Relaxed crystal structures

Ag2V4O11 (C2/m), relaxed in PBE:
{"group": "C2/m", "cell": {"a": 15.652, "b": 3.544, "c": 9.601, "beta": 126.74}, "sites": [["Ag", "4i", 0.1175, 0, 0.73], ["V", "4i", 0.1425, 0, 0.148], ["V", "4i", 0.3648, 0, 0.5705], ["O", "2a", 0, 0, 0], ["O", "4i", 0.1652, 0, 0.4115], ["O", "4i", 0.1735, 0, 0.0152], ["O", "4i", 0.3154, 0, 0.3532], ["O", "4i", 0.3494, 0, 0.7826], ["O", "4i", 0.5053, 0, 0.3255]]}

V2O5 (Pmmn), relaxed in PBE:
{"group": "Pmmn", "origin": 2, "cell": {"a": 11.506, "b": 3.566, "c": 4.902}, "sites": [["V", "4f", 0.1016, 0.25, 0.891], ["O", "4f", 0.106, 0.25, 0.5689], ["O", "4f", -0.0686, 0.25, 0.0081], ["O", "2a", 0.25, 0.25, -0.0007]]}

InVO4 (Cmcm), relaxed in PBE:
{"group": "Cmcm", "cell": {"a": 5.792, "b": 8.698, "c": 6.741}, "sites": [["In", "4a", 0, 0, 0], ["V", "4c", 0, 0.3568, 0.25], ["O", "8g", 0.2565, 0.4716, 0.25], ["O", "8f", 0, 0.2456, 0.0483]]}

V2O5 (I213), relaxed in PBE:
{"group": "I2_13", "cell": {"a": 9.28}, "sites": [["V", "8a", 0.1768, 0.1768, 0.1768], ["O", "8a", 0.2754, 0.2754, 0.2754], ["O", "12b", 0.1728, 0, 0.25]]}

HgV2O6 (C2/m), relaxed in PBE:
{"group": "C2/m", "cell": {"a": 10.749, "b": 3.661, "c": 7.116, "beta": 95.23}, "sites": [["Hg", "2a", 0, 0, 0], ["V", "4i", 0.2779, 0.5, 0.3304], ["O", "4i", 0.1706, 0.5, 0.1545], ["O", "4i", 0.4235, 0.5, 0.2502], ["O", "4i", 0.225, 0.5, 0.5915]]}

HgV2O6 (I41), relaxed in PBE:
{"group": "I4_1", "cell": {"a": 14.08, "c": 10.283}, "sites": [["Hg", "4a", 0, 0, 0.882], ["V", "8b", 0.8158, 0.1497, -0.0721], ["O", "8b", 0.8191, 0.247, 0.0387], ["O", "8b", 0.9323, 0.1225, 0.8773], ["O", "8b", 0.7691, 0.0597, -0.0033]]}

AgVO3 (R32), relaxed in PBE:
{"group": "R32", "cell": {"a": 14.208, "c": 15.47}, "sites": [["Ag", "9e", 0.3974, 0, 0.5], ["V", "9d", 0.1335, 0, 0], ["O", "9d", 0.8828, 0, 0], ["O", "18f", 0.2001, -0.0004, 0.0885]]}

AgVO3 (Cmmm), relaxed in PBE:
{"group": "Cmmm", "cell": {"a": 20.184, "b": 10.433, "c": 10.989}, "sites": [["Ag", "4j", 0, 0.149, 0.5], ["Ag", "4e", 0.25, 0.25, 0], ["V", "4k", 0, 0, 0.2266], ["V", "4g", 0.1232, 0, 0], ["O", "8o", 0.0713, 0, 0.1315], ["O", "8n", 0, 0.1323, 0.313], ["O", "8p", 0.1702, 0.131, 0]]}

AgVO3 (C2/m), no spin, relaxed in PBE:
{"group": "C2/m", "cell": {"a": 16.825, "b": 16.581, "c": 9.342, "beta": 114.71}, "sites": [["Ag", "4h", 0, 0.0935, 0.5], ["Ag", "4e", 0.25, 0.25, 0], ["V", "8j", 0.9176, 0.1002, 0.0669], ["O", "4i", 0.8792, 0, 0.0044], ["O", "4g", 0, 0.1234, 0], ["O", "8j", 0.9605, 0.1022, 0.2628], ["O", "8j", 0.1657, 0.1645, 1.0103]]}

AgVO3 (C2/m), relaxed in PBE:
{"group": "C2/m", "cell": {"a": 16.737, "b": 16.67, "c": 9.329, "beta": 114.51}, "sites": [["Ag", "4h", 0, 0.093, 0.5], ["Ag", "4e", 0.25, 0.25, 0], ["V", "8j", 0.9169, 0.0996, 0.0667], ["O", "4i", 0.8784, 0, 0.0042], ["O", "4g", 0, 0.1226, 0], ["O", "8j", 0.9595, 0.1017, 0.2626], ["O", "8j", 0.1666, 0.1637, 0.0107]]}
